Relaxed structures from a DFT study of Al at the Σ9 (114)[1-10] symmetric tilt grain boundary in fcc Cu

They can include metastable forms and reference structures, such as a clean host or a free molecule. Learned potentials proposed many of the starting structures, and made any amorphous part.

A periodic cell (AlCu215), relaxed in r2SCAN with the first 32 atoms held:
216
Lattice="10.1135 0 0 5.0567 10.727 0 0 0 22.9923" pbc="T T T"
Cu 5.689 7.987 0.037
Cu 8.217 7.987 0.037
Cu 10.745 7.987 0.037
Cu 13.273 7.987 0.037
Cu 3.16 4.641 0.603
Cu 5.689 4.641 0.603
Cu 8.217 4.641 0.603
Cu 10.745 4.641 0.603
Cu 0.632 0.581 1.017
Cu 3.16 0.581 1.017
Cu 5.689 0.581 1.017
Cu 8.217 0.581 1.017
Cu 4.425 6.601 1.585
Cu 6.953 6.601 1.585
Cu 9.481 6.601 1.585
Cu 12.009 6.601 1.585
Cu 0.632 1.237 21.408
Cu 3.16 1.237 21.408
Cu 5.689 1.237 21.408
Cu 8.217 1.237 21.408
Cu 4.425 5.945 21.976
Cu 6.953 5.945 21.976
Cu 9.481 5.945 21.976
Cu 12.009 5.945 21.976
Cu 6.953 10.004 22.389
Cu 9.481 10.004 22.389
Cu 12.009 10.004 22.389
Cu 14.538 10.004 22.389
Cu 1.896 2.623 22.955
Cu 4.425 2.623 22.955
Cu 6.953 2.623 22.955
Cu 9.481 2.623 22.955
Cu 4.425 9.21 2.013
Cu 6.954 9.211 2.012
Cu 9.482 9.211 2.013
Cu 12.011 9.211 2.014
Cu 3.162 2.746 2.144
Cu 5.691 2.746 2.145
Cu 8.219 2.746 2.145
Cu 10.747 2.746 2.144
Cu 3.16 5.034 3.026
Cu 5.69 5.034 3.025
Cu 8.218 5.034 3.025
Cu 10.746 5.034 3.026
Cu 1.897 0.835 3.159
Cu 4.426 0.836 3.159
Cu 6.954 0.835 3.16
Cu 9.482 0.836 3.159
Cu 5.689 7.467 3.574
Cu 8.217 7.468 3.575
Cu 10.746 7.467 3.575
Cu 13.274 7.466 3.575
Cu 1.897 3.259 4.221
Cu 4.426 3.261 4.222
Cu 6.954 3.262 4.223
Cu 9.482 3.26 4.223
Cu 5.691 9.761 4.303
Cu 8.219 9.761 4.303
Cu 10.747 9.761 4.304
Cu 13.277 9.761 4.305
Cu 4.428 5.733 5.04
Cu 6.956 5.734 5.04
Cu 9.484 5.733 5.041
Cu 12.013 5.732 5.043
Cu 3.163 1.408 5.248
Cu 5.692 1.409 5.25
Cu 8.219 1.409 5.25
Cu 10.748 1.408 5.247
Cu 4.431 8.045 5.743
Cu 6.957 8.045 5.741
Cu 9.483 8.045 5.744
Cu 12.014 8.047 5.74
Cu 3.165 3.952 6.245
Cu 5.693 3.956 6.247
Cu 8.221 3.956 6.247
Cu 10.75 3.952 6.245
Cu 6.956 10.354 6.448
Cu 9.484 10.356 6.45
Cu 14.542 10.355 6.449
Cu 12.013 10.356 6.453
Cu 3.172 6.324 7.184
Cu 5.697 6.328 7.185
Cu 8.22 6.329 7.185
Cu 10.746 6.326 7.184
Cu 1.902 2.097 7.272
Cu 4.43 2.101 7.273
Cu 6.958 2.106 7.274
Cu 9.487 2.101 7.272
Cu 5.7 8.619 7.914
Cu 8.22 8.62 7.914
Cu 10.745 8.626 7.914
Cu 13.288 8.625 7.914
Cu 4.436 4.52 8.338
Cu 6.959 4.53 8.34
Cu 9.484 4.523 8.338
Cu 12.017 4.508 8.335
Cu 0.637 0.321 8.467
Cu 3.165 0.322 8.467
Cu 5.693 0.33 8.468
Cu 8.222 0.33 8.468
Cu 3.167 2.603 9.354
Cu 5.694 2.612 9.355
Cu 8.22 2.613 9.355
Cu 10.747 2.603 9.353
Cu 4.451 6.873 9.486
Cu 6.96 6.876 9.489
Cu 9.47 6.876 9.486
Al 12.018 6.877 9.492
Cu 6.959 9.482 9.91
Cu 9.484 9.488 9.912
Cu 12.016 9.497 9.916
Cu 14.549 9.486 9.912
Cu 3.176 4.765 10.487
Cu 5.702 4.77 10.488
Cu 8.222 4.771 10.488
Cu 10.748 4.766 10.487
Cu 0.639 0.712 10.895
Cu 3.164 0.712 10.896
Cu 5.692 0.715 10.895
Cu 8.225 0.715 10.895
Cu 1.902 2.73 11.537
Cu 4.43 2.726 11.54
Cu 6.959 2.726 11.541
Cu 9.487 2.727 11.54
Cu 5.699 8.111 11.473
Cu 8.221 8.111 11.473
Cu 10.747 8.115 11.476
Cu 13.286 8.116 11.477
Cu 4.437 6.087 12.101
Cu 6.961 6.088 12.1
Cu 9.486 6.087 12.102
Cu 12.019 6.086 12.104
Cu 6.958 10.148 12.523
Cu 9.486 10.148 12.522
Cu 14.543 10.148 12.522
Cu 12.014 10.151 12.523
Cu 3.166 4.122 13.082
Cu 5.694 4.123 13.08
Cu 8.222 4.123 13.08
Cu 10.751 4.123 13.082
Cu 3.166 1.514 13.516
Cu 5.694 1.514 13.518
Cu 8.223 1.514 13.519
Cu 10.751 1.514 13.516
Cu 4.433 7.98 13.652
Cu 6.96 7.98 13.652
Cu 9.487 7.98 13.652
Cu 12.016 7.982 13.653
Cu 4.429 5.69 14.524
Cu 6.958 5.69 14.522
Cu 9.487 5.69 14.524
Cu 12.015 5.69 14.526
Cu 5.694 9.892 14.662
Cu 8.222 9.892 14.663
Cu 10.75 9.893 14.662
Cu 13.28 9.893 14.662
Cu 1.902 3.259 15.076
Cu 4.431 3.259 15.076
Cu 6.959 3.259 15.075
Cu 9.487 3.259 15.075
Cu 5.694 7.462 15.727
Cu 8.222 7.462 15.727
Cu 10.75 7.463 15.727
Cu 13.279 7.463 15.727
Cu 1.9 0.966 15.807
Cu 4.428 0.967 15.808
Cu 6.957 0.966 15.807
Cu 9.486 0.966 15.807
Cu 3.165 4.992 16.542
Cu 5.693 4.992 16.541
Cu 8.221 4.992 16.541
Cu 10.75 4.991 16.542
Cu 4.427 9.318 16.748
Cu 6.956 9.318 16.748
Cu 9.484 9.318 16.749
Cu 12.012 9.318 16.748
Cu 3.164 2.682 17.247
Cu 5.693 2.682 17.247
Cu 8.221 2.681 17.247
Cu 10.749 2.682 17.247
Cu 4.427 6.769 17.749
Cu 6.955 6.769 17.749
Cu 9.483 6.768 17.749
Cu 12.012 6.769 17.748
Cu 0.632 0.37 17.951
Cu 3.16 0.371 17.951
Cu 5.689 0.37 17.951
Cu 8.217 0.37 17.95
Cu 4.427 4.396 18.687
Cu 6.955 4.396 18.687
Cu 9.483 4.396 18.687
Cu 12.011 4.397 18.688
Cu 5.688 8.623 18.77
Cu 8.216 8.623 18.77
Cu 10.745 8.623 18.77
Cu 13.273 8.623 18.77
Cu 1.897 2.104 19.417
Cu 4.425 2.103 19.417
Cu 6.954 2.103 19.417
Cu 9.482 2.103 19.417
Cu 3.16 6.196 19.835
Cu 5.689 6.196 19.835
Cu 8.217 6.196 19.835
Cu 10.745 6.196 19.835
Cu 6.951 10.397 19.966
Cu 9.48 10.397 19.966
Cu 12.008 10.397 19.966
Cu 14.536 10.397 19.966
Cu 4.422 8.109 20.848
Cu 6.951 8.109 20.848
Cu 9.479 8.109 20.848
Cu 12.008 8.109 20.848
Cu 3.162 3.847 20.98
Cu 5.691 3.847 20.98
Cu 8.22 3.847 20.98
Cu 10.747 3.847 20.98

A periodic cell (AlCu215), relaxed in r2SCAN with the first 32 atoms held:
216
Lattice="10.1135 0 0 5.0567 10.727 0 0 0 22.9923" pbc="T T T"
Cu 5.689 7.987 0.037
Cu 8.217 7.987 0.037
Cu 10.745 7.987 0.037
Cu 13.273 7.987 0.037
Cu 3.16 4.641 0.603
Cu 5.689 4.641 0.603
Cu 8.217 4.641 0.603
Cu 10.745 4.641 0.603
Cu 0.632 0.581 1.017
Cu 3.16 0.581 1.017
Cu 5.689 0.581 1.017
Cu 8.217 0.581 1.017
Cu 4.425 6.601 1.585
Cu 6.953 6.601 1.585
Cu 9.481 6.601 1.585
Cu 12.009 6.601 1.585
Cu 0.632 1.237 21.408
Cu 3.16 1.237 21.408
Cu 5.689 1.237 21.408
Cu 8.217 1.237 21.408
Cu 4.425 5.945 21.976
Cu 6.953 5.945 21.976
Cu 9.481 5.945 21.976
Cu 12.009 5.945 21.976
Cu 6.953 10.004 22.389
Cu 9.481 10.004 22.389
Cu 12.009 10.004 22.389
Cu 14.538 10.004 22.389
Cu 1.896 2.623 22.955
Cu 4.425 2.623 22.955
Cu 6.953 2.623 22.955
Cu 9.481 2.623 22.955
Cu 4.425 9.21 2.012
Cu 6.954 9.209 2.012
Cu 9.483 9.21 2.013
Cu 12.011 9.21 2.013
Cu 3.162 2.746 2.145
Cu 5.691 2.745 2.144
Cu 8.219 2.745 2.145
Cu 10.747 2.746 2.145
Cu 3.161 5.033 3.026
Cu 5.69 5.033 3.025
Cu 8.22 5.034 3.026
Cu 10.747 5.034 3.027
Cu 1.897 0.834 3.158
Cu 4.426 0.834 3.159
Cu 6.954 0.834 3.159
Cu 9.482 0.834 3.158
Cu 5.689 7.466 3.574
Cu 8.218 7.466 3.576
Cu 10.746 7.465 3.577
Cu 13.274 7.465 3.576
Cu 1.898 3.259 4.222
Cu 4.427 3.26 4.221
Cu 6.955 3.26 4.221
Cu 9.483 3.259 4.222
Cu 5.692 9.758 4.301
Cu 8.22 9.759 4.302
Cu 10.748 9.759 4.304
Cu 13.277 9.759 4.302
Cu 4.429 5.732 5.041
Cu 6.956 5.732 5.041
Cu 9.485 5.731 5.045
Cu 12.014 5.731 5.045
Cu 3.165 1.407 5.246
Cu 5.692 1.408 5.247
Cu 8.219 1.407 5.247
Cu 10.749 1.405 5.245
Cu 4.43 8.043 5.743
Cu 6.957 8.043 5.743
Cu 9.486 8.044 5.744
Cu 12.015 8.044 5.744
Cu 3.167 3.952 6.244
Cu 5.693 3.952 6.244
Cu 8.22 3.953 6.244
Cu 10.751 3.95 6.245
Cu 6.958 10.353 6.445
Cu 9.486 10.355 6.449
Cu 12.014 10.355 6.448
Cu 14.542 10.353 6.445
Cu 3.171 6.327 7.186
Cu 5.695 6.326 7.185
Cu 8.219 6.328 7.185
Cu 10.752 6.33 7.186
Cu 1.903 2.097 7.269
Cu 4.431 2.101 7.273
Cu 6.959 2.101 7.272
Cu 9.487 2.097 7.268
Cu 5.697 8.615 7.912
Cu 8.225 8.62 7.912
Cu 10.754 8.621 7.914
Cu 13.283 8.62 7.911
Cu 4.435 4.524 8.335
Cu 6.956 4.526 8.335
Cu 9.483 4.525 8.331
Cu 12.023 4.524 8.332
Cu 0.638 0.317 8.459
Cu 3.166 0.324 8.465
Cu 5.695 0.327 8.466
Cu 8.224 0.325 8.463
Cu 10.751 2.596 9.35
Cu 3.169 2.607 9.355
Cu 5.694 2.611 9.355
Cu 8.22 2.609 9.354
Cu 4.438 6.876 9.486
Cu 6.957 6.878 9.486
Cu 9.479 6.888 9.485
Cu 12.029 6.886 9.485
Cu 6.962 9.48 9.902
Cu 9.49 9.48 9.904
Cu 12.017 9.48 9.904
Cu 14.545 9.479 9.902
Cu 3.185 4.774 10.486
Cu 5.698 4.769 10.487
Cu 8.211 4.776 10.484
Al 10.755 4.773 10.495
Cu 0.639 0.698 10.886
Cu 3.171 0.703 10.887
Cu 5.695 0.706 10.888
Cu 8.22 0.704 10.886
Cu 4.434 2.717 11.543
Cu 6.957 2.718 11.543
Cu 5.696 8.123 11.471
Cu 8.22 8.123 11.473
Cu 10.753 8.114 11.47
Cu 13.286 8.123 11.473
Cu 1.907 2.704 11.551
Cu 9.483 2.705 11.55
Cu 4.441 6.097 12.097
Cu 6.954 6.097 12.097
Cu 9.473 6.1 12.107
Cu 12.036 6.1 12.107
Cu 6.959 10.157 12.526
Cu 9.488 10.154 12.524
Cu 12.014 10.154 12.524
Cu 14.542 10.157 12.526
Cu 3.169 4.125 13.079
Cu 5.694 4.127 13.075
Cu 8.219 4.125 13.079
Cu 10.752 4.127 13.083
Cu 3.168 1.516 13.523
Cu 5.694 1.517 13.521
Cu 8.22 1.516 13.523
Cu 10.752 1.515 13.527
Cu 4.43 7.984 13.649
Cu 6.962 7.984 13.649
Cu 9.491 7.988 13.653
Cu 12.015 7.988 13.653
Cu 4.429 5.695 14.521
Cu 6.959 5.694 14.521
Cu 9.487 5.695 14.528
Cu 12.015 5.695 14.528
Cu 5.695 9.893 14.664
Cu 8.223 9.896 14.665
Cu 10.751 9.9 14.666
Cu 13.28 9.896 14.665
Cu 1.904 3.262 15.075
Cu 4.433 3.263 15.075
Cu 6.957 3.263 15.075
Cu 9.486 3.262 15.075
Cu 5.694 7.466 15.725
Cu 8.222 7.467 15.726
Cu 10.751 7.468 15.729
Cu 13.28 7.467 15.726
Cu 1.9 0.968 15.81
Cu 4.428 0.971 15.81
Cu 6.958 0.971 15.81
Cu 9.487 0.968 15.81
Cu 3.166 4.994 16.541
Cu 5.693 4.995 16.539
Cu 8.22 4.994 16.541
Cu 10.75 4.992 16.542
Cu 9.484 9.322 16.75
Cu 12.013 9.321 16.75
Cu 4.428 9.32 16.75
Cu 6.956 9.32 16.75
Cu 3.164 2.685 17.247
Cu 5.692 2.685 17.249
Cu 8.221 2.685 17.247
Cu 10.749 2.683 17.247
Cu 4.427 6.771 17.748
Cu 6.955 6.771 17.748
Cu 9.483 6.77 17.747
Cu 12.012 6.77 17.747
Cu 0.633 0.372 17.953
Cu 3.162 0.373 17.952
Cu 5.691 0.373 17.952
Cu 8.219 0.373 17.952
Cu 4.427 4.399 18.687
Cu 6.955 4.399 18.687
Cu 9.483 4.398 18.688
Cu 12.012 4.398 18.688
Cu 5.689 8.624 18.771
Cu 8.217 8.624 18.77
Cu 10.745 8.624 18.77
Cu 13.273 8.623 18.77
Cu 1.896 2.105 19.418
Cu 4.425 2.105 19.418
Cu 6.954 2.105 19.418
Cu 9.482 2.105 19.418
Cu 3.16 6.197 19.835
Cu 5.689 6.197 19.835
Cu 8.217 6.197 19.835
Cu 10.745 6.198 19.835
Cu 6.953 10.398 19.967
Cu 9.481 10.398 19.966
Cu 12.009 10.398 19.966
Cu 14.537 10.397 19.967
Cu 4.423 8.109 20.848
Cu 6.951 8.109 20.848
Cu 9.48 8.11 20.848
Cu 12.008 8.109 20.848
Cu 3.161 3.848 20.98
Cu 5.69 3.849 20.98
Cu 8.218 3.848 20.98
Cu 10.746 3.848 20.98

A periodic cell (AlCu215), relaxed in r2SCAN with the first 32 atoms held:
216
Lattice="10.1135 0 0 5.0567 10.727 0 0 0 22.9923" pbc="T T T"
Cu 5.689 7.987 0.037
Cu 8.217 7.987 0.037
Cu 10.745 7.987 0.037
Cu 13.273 7.987 0.037
Cu 3.16 4.641 0.603
Cu 5.689 4.641 0.603
Cu 8.217 4.641 0.603
Cu 10.745 4.641 0.603
Cu 0.632 0.581 1.017
Cu 3.16 0.581 1.017
Cu 5.689 0.581 1.017
Cu 8.217 0.581 1.017
Cu 4.425 6.601 1.585
Cu 6.953 6.601 1.585
Cu 9.481 6.601 1.585
Cu 12.009 6.601 1.585
Cu 0.632 1.237 21.408
Cu 3.16 1.237 21.408
Cu 5.689 1.237 21.408
Cu 8.217 1.237 21.408
Cu 4.425 5.945 21.976
Cu 6.953 5.945 21.976
Cu 9.481 5.945 21.976
Cu 12.009 5.945 21.976
Cu 6.953 10.004 22.389
Cu 9.481 10.004 22.389
Cu 12.009 10.004 22.389
Cu 14.538 10.004 22.389
Cu 1.896 2.623 22.955
Cu 4.425 2.623 22.955
Cu 6.953 2.623 22.955
Cu 9.481 2.623 22.955
Cu 4.425 9.211 2.012
Cu 6.954 9.211 2.012
Cu 9.482 9.211 2.013
Cu 12.011 9.211 2.013
Cu 3.163 2.747 2.144
Cu 5.691 2.747 2.146
Cu 8.218 2.747 2.144
Cu 10.747 2.745 2.143
Cu 3.163 5.034 3.025
Cu 5.69 5.036 3.027
Cu 8.217 5.034 3.026
Cu 10.746 5.032 3.022
Cu 1.897 0.836 3.159
Cu 4.425 0.838 3.16
Cu 6.954 0.837 3.16
Cu 9.482 0.835 3.158
Cu 5.689 7.468 3.576
Cu 8.216 7.468 3.574
Cu 10.746 7.465 3.575
Cu 13.275 7.467 3.574
Cu 1.898 3.261 4.22
Cu 4.426 3.264 4.225
Cu 6.954 3.264 4.225
Cu 9.483 3.261 4.22
Cu 5.691 9.762 4.301
Cu 8.217 9.762 4.305
Cu 10.747 9.762 4.299
Cu 13.277 9.761 4.304
Cu 4.427 5.737 5.045
Cu 6.958 5.737 5.045
Cu 9.486 5.729 5.038
Cu 12.013 5.727 5.038
Cu 3.162 1.412 5.248
Cu 5.691 1.411 5.25
Cu 8.221 1.411 5.247
Cu 10.748 1.409 5.247
Cu 4.431 8.048 5.745
Cu 6.954 8.048 5.745
Cu 9.48 8.042 5.74
Cu 12.019 8.041 5.74
Cu 10.75 3.942 6.244
Cu 3.163 3.954 6.248
Cu 5.693 3.96 6.249
Cu 8.224 3.955 6.247
Cu 12.018 10.361 6.45
Cu 6.954 10.357 6.451
Cu 9.479 10.362 6.451
Cu 14.544 10.357 6.451
Cu 3.167 6.326 7.19
Cu 5.694 6.334 7.192
Cu 8.222 6.329 7.191
Cu 10.752 6.303 7.182
Cu 1.902 2.095 7.276
Cu 4.43 2.105 7.274
Cu 6.958 2.105 7.274
Cu 9.486 2.095 7.275
Cu 5.695 8.622 7.925
Cu 8.204 8.623 7.926
Al 10.752 8.607 7.94
Cu 13.3 8.62 7.926
Cu 4.431 4.53 8.338
Cu 6.96 4.531 8.338
Cu 9.486 4.514 8.338
Cu 12.017 4.513 8.338
Cu 0.637 0.32 8.475
Cu 3.162 0.328 8.477
Cu 5.693 0.34 8.482
Cu 8.226 0.325 8.477
Cu 3.169 2.612 9.354
Cu 5.693 2.623 9.357
Cu 8.218 2.611 9.354
Cu 10.75 2.605 9.354
Cu 4.435 6.876 9.491
Cu 6.957 6.877 9.492
Cu 9.482 6.863 9.495
Cu 12.024 6.862 9.495
Cu 6.956 9.486 9.927
Cu 9.479 9.495 9.937
Cu 12.025 9.494 9.936
Cu 14.548 9.485 9.927
Cu 3.17 4.776 10.482
Cu 5.696 4.784 10.482
Cu 8.222 4.776 10.482
Cu 10.753 4.775 10.479
Cu 0.636 0.72 10.903
Cu 3.163 0.725 10.905
Cu 5.694 0.729 10.908
Cu 8.225 0.724 10.904
Cu 1.901 2.741 11.535
Cu 4.43 2.741 11.539
Cu 6.958 2.741 11.539
Cu 9.487 2.74 11.536
Cu 5.695 8.094 11.473
Cu 8.22 8.091 11.47
Cu 10.752 8.093 11.468
Cu 13.284 8.092 11.47
Cu 4.431 6.076 12.107
Cu 6.961 6.075 12.107
Cu 9.489 6.075 12.104
Cu 12.017 6.075 12.103
Cu 6.957 10.138 12.518
Cu 9.485 10.139 12.518
Cu 12.013 10.14 12.519
Cu 14.541 10.138 12.518
Cu 3.165 4.119 13.088
Cu 5.694 4.119 13.089
Cu 8.223 4.12 13.089
Cu 10.751 4.119 13.088
Cu 3.166 1.511 13.513
Cu 5.693 1.511 13.516
Cu 8.222 1.511 13.513
Cu 10.75 1.511 13.513
Cu 9.488 7.974 13.648
Cu 12.017 7.974 13.647
Cu 4.431 7.974 13.65
Cu 6.96 7.974 13.651
Cu 4.43 5.687 14.53
Cu 6.959 5.687 14.53
Cu 9.488 5.687 14.528
Cu 12.015 5.688 14.528
Cu 5.694 9.888 14.659
Cu 8.222 9.888 14.66
Cu 10.75 9.887 14.66
Cu 13.278 9.888 14.66
Cu 1.902 3.255 15.079
Cu 4.43 3.255 15.08
Cu 6.959 3.255 15.08
Cu 9.487 3.255 15.079
Cu 5.694 7.461 15.727
Cu 8.223 7.462 15.726
Cu 10.751 7.462 15.725
Cu 13.278 7.462 15.726
Cu 1.899 0.962 15.805
Cu 4.427 0.961 15.806
Cu 6.956 0.961 15.806
Cu 9.484 0.962 15.805
Cu 3.165 4.989 16.545
Cu 5.694 4.989 16.545
Cu 8.222 4.989 16.545
Cu 10.75 4.989 16.544
Cu 4.427 9.316 16.747
Cu 6.955 9.316 16.748
Cu 9.483 9.316 16.748
Cu 12.012 9.316 16.748
Cu 3.163 2.679 17.248
Cu 5.692 2.678 17.248
Cu 8.22 2.678 17.248
Cu 10.748 2.679 17.247
Cu 4.427 6.768 17.748
Cu 6.956 6.768 17.748
Cu 9.484 6.768 17.748
Cu 12.011 6.768 17.748
Cu 0.632 0.368 17.95
Cu 3.16 0.368 17.951
Cu 5.689 0.368 17.951
Cu 8.217 0.368 17.951
Cu 4.427 4.395 18.689
Cu 6.955 4.395 18.69
Cu 9.484 4.395 18.689
Cu 12.011 4.395 18.689
Cu 5.688 8.622 18.77
Cu 8.216 8.622 18.77
Cu 10.745 8.622 18.77
Cu 13.273 8.622 18.77
Cu 1.896 2.102 19.417
Cu 4.424 2.102 19.418
Cu 6.953 2.102 19.417
Cu 9.481 2.102 19.417
Cu 3.16 6.196 19.835
Cu 5.689 6.196 19.835
Cu 8.218 6.196 19.835
Cu 10.745 6.196 19.835
Cu 6.951 10.396 19.966
Cu 9.479 10.396 19.966
Cu 12.008 10.396 19.967
Cu 14.536 10.396 19.966
Cu 4.423 8.109 20.848
Cu 6.951 8.109 20.848
Cu 9.48 8.109 20.848
Cu 12.008 8.109 20.848
Cu 3.161 3.847 20.98
Cu 5.69 3.847 20.98
Cu 8.218 3.847 20.981
Cu 10.747 3.847 20.98

A periodic cell (AlCu215), relaxed in r2SCAN with the first 32 atoms held:
216
Lattice="10.1135 0 0 5.0567 10.727 0 0 0 22.9923" pbc="T T T"
Cu 5.689 7.987 0.037
Cu 8.217 7.987 0.037
Cu 10.745 7.987 0.037
Cu 13.273 7.987 0.037
Cu 3.16 4.641 0.603
Cu 5.689 4.641 0.603
Cu 8.217 4.641 0.603
Cu 10.745 4.641 0.603
Cu 0.632 0.581 1.017
Cu 3.16 0.581 1.017
Cu 5.689 0.581 1.017
Cu 8.217 0.581 1.017
Cu 4.425 6.601 1.585
Cu 6.953 6.601 1.585
Cu 9.481 6.601 1.585
Cu 12.009 6.601 1.585
Cu 0.632 1.237 21.408
Cu 3.16 1.237 21.408
Cu 5.689 1.237 21.408
Cu 8.217 1.237 21.408
Cu 4.425 5.945 21.976
Cu 6.953 5.945 21.976
Cu 9.481 5.945 21.976
Cu 12.009 5.945 21.976
Cu 6.953 10.004 22.389
Cu 9.481 10.004 22.389
Cu 12.009 10.004 22.389
Cu 14.538 10.004 22.389
Cu 1.896 2.623 22.955
Cu 4.425 2.623 22.955
Cu 6.953 2.623 22.955
Cu 9.481 2.623 22.955
Cu 4.425 9.211 2.012
Cu 6.953 9.211 2.013
Cu 9.482 9.211 2.013
Cu 12.01 9.211 2.013
Cu 3.161 2.746 2.144
Cu 5.69 2.746 2.145
Cu 8.218 2.747 2.145
Cu 10.746 2.746 2.145
Cu 3.161 5.035 3.025
Cu 5.689 5.034 3.025
Cu 8.217 5.034 3.026
Cu 10.746 5.034 3.025
Cu 1.897 0.835 3.158
Cu 4.426 0.835 3.159
Cu 6.954 0.835 3.159
Cu 9.482 0.835 3.158
Cu 5.688 7.468 3.574
Cu 8.217 7.469 3.574
Cu 10.745 7.469 3.575
Cu 13.274 7.469 3.574
Cu 1.897 3.262 4.222
Cu 4.425 3.262 4.223
Cu 6.954 3.262 4.223
Cu 9.482 3.262 4.222
Cu 5.69 9.762 4.302
Cu 8.219 9.762 4.304
Cu 10.747 9.761 4.305
Cu 13.276 9.761 4.304
Cu 4.428 5.737 5.04
Cu 6.956 5.737 5.041
Cu 9.484 5.736 5.04
Cu 12.012 5.737 5.039
Cu 3.163 1.409 5.246
Cu 5.691 1.408 5.248
Cu 8.22 1.409 5.247
Cu 10.748 1.409 5.246
Cu 4.429 8.048 5.743
Cu 6.956 8.048 5.743
Cu 9.485 8.047 5.744
Cu 12.013 8.047 5.744
Cu 3.164 3.959 6.244
Cu 5.693 3.958 6.244
Cu 8.222 3.959 6.244
Cu 10.749 3.958 6.243
Cu 6.955 10.359 6.449
Cu 14.543 10.359 6.448
Cu 9.484 10.357 6.451
Cu 12.014 10.357 6.451
Cu 3.166 6.332 7.183
Cu 5.694 6.334 7.185
Cu 8.222 6.332 7.183
Cu 10.751 6.33 7.183
Cu 1.9 2.107 7.269
Cu 4.429 2.107 7.268
Cu 6.959 2.107 7.268
Cu 9.488 2.107 7.269
Cu 5.695 8.626 7.914
Cu 8.216 8.626 7.911
Cu 10.752 8.624 7.913
Cu 13.288 8.626 7.911
Cu 4.431 4.532 8.332
Cu 6.959 4.532 8.332
Cu 9.488 4.53 8.333
Cu 12.017 4.53 8.333
Cu 0.637 0.331 8.468
Cu 3.162 0.334 8.464
Cu 5.694 0.337 8.46
Cu 8.226 0.334 8.463
Cu 3.167 2.618 9.348
Cu 5.694 2.619 9.348
Cu 8.222 2.618 9.347
Cu 10.751 2.619 9.349
Cu 4.436 6.879 9.478
Cu 6.956 6.88 9.477
Cu 9.479 6.874 9.465
Cu 12.027 6.873 9.465
Cu 6.956 9.491 9.911
Cu 9.478 9.495 9.898
Cu 12.025 9.495 9.898
Cu 14.548 9.49 9.911
Cu 3.174 4.779 10.476
Cu 5.697 4.779 10.476
Cu 8.22 4.78 10.475
Cu 10.754 4.789 10.475
Cu 0.636 0.727 10.895
Cu 3.158 0.725 10.891
Cu 5.694 0.72 10.889
Cu 8.229 0.725 10.891
Al 10.752 8.091 11.448
Cu 1.901 2.746 11.53
Cu 4.431 2.735 11.532
Cu 6.958 2.736 11.531
Cu 9.486 2.747 11.529
Cu 5.695 8.097 11.459
Cu 8.216 8.095 11.459
Cu 13.288 8.095 11.459
Cu 4.438 6.076 12.102
Cu 6.955 6.076 12.102
Cu 9.479 6.065 12.112
Cu 12.029 6.064 12.112
Cu 6.955 10.141 12.511
Cu 14.545 10.14 12.512
Cu 9.479 10.151 12.517
Cu 12.02 10.15 12.517
Cu 3.169 4.112 13.088
Cu 5.694 4.117 13.084
Cu 8.218 4.113 13.088
Cu 10.75 4.114 13.091
Cu 3.163 1.514 13.512
Cu 5.694 1.516 13.512
Cu 8.224 1.513 13.511
Cu 10.751 1.51 13.509
Cu 4.435 7.975 13.645
Cu 6.957 7.976 13.645
Cu 9.482 7.976 13.654
Cu 12.023 7.974 13.654
Cu 4.428 5.688 14.525
Cu 6.959 5.688 14.525
Cu 9.485 5.683 14.534
Cu 12.015 5.683 14.534
Cu 5.694 9.89 14.657
Cu 8.218 9.892 14.658
Cu 10.751 9.892 14.657
Cu 13.284 9.891 14.658
Cu 1.902 3.254 15.081
Cu 4.43 3.257 15.08
Cu 6.957 3.256 15.08
Cu 9.486 3.254 15.081
Cu 5.694 7.462 15.725
Cu 8.22 7.462 15.728
Cu 10.751 7.459 15.73
Cu 13.282 7.461 15.728
Cu 1.9 0.963 15.807
Cu 4.428 0.964 15.804
Cu 6.958 0.963 15.804
Cu 9.487 0.962 15.807
Cu 3.166 4.989 16.547
Cu 5.693 4.991 16.543
Cu 8.22 4.988 16.546
Cu 10.75 4.987 16.549
Cu 4.429 9.317 16.747
Cu 6.955 9.317 16.747
Cu 9.483 9.317 16.743
Cu 12.013 9.316 16.743
Cu 3.163 2.679 17.249
Cu 5.692 2.679 17.248
Cu 8.22 2.678 17.249
Cu 10.748 2.678 17.25
Cu 4.428 6.768 17.75
Cu 6.955 6.768 17.75
Cu 9.483 6.766 17.749
Cu 12.013 6.767 17.75
Cu 5.689 0.367 17.947
Cu 8.217 0.367 17.95
Cu 0.633 0.368 17.952
Cu 3.161 0.368 17.95
Cu 4.428 4.395 18.689
Cu 6.955 4.395 18.689
Cu 9.483 4.394 18.691
Cu 12.012 4.395 18.691
Cu 5.689 8.623 18.77
Cu 8.217 8.622 18.769
Cu 10.745 8.622 18.767
Cu 13.273 8.623 18.769
Cu 1.896 2.102 19.418
Cu 4.425 2.102 19.417
Cu 6.953 2.101 19.416
Cu 9.481 2.101 19.417
Cu 3.161 6.195 19.836
Cu 5.689 6.196 19.836
Cu 8.217 6.196 19.836
Cu 10.746 6.196 19.836
Cu 6.952 10.396 19.967
Cu 9.481 10.397 19.966
Cu 12.007 10.396 19.966
Cu 14.536 10.396 19.966
Cu 4.423 8.109 20.847
Cu 6.952 8.109 20.847
Cu 9.48 8.109 20.847
Cu 12.008 8.109 20.846
Cu 3.162 3.846 20.981
Cu 5.691 3.846 20.98
Cu 8.219 3.847 20.981
Cu 10.747 3.847 20.981
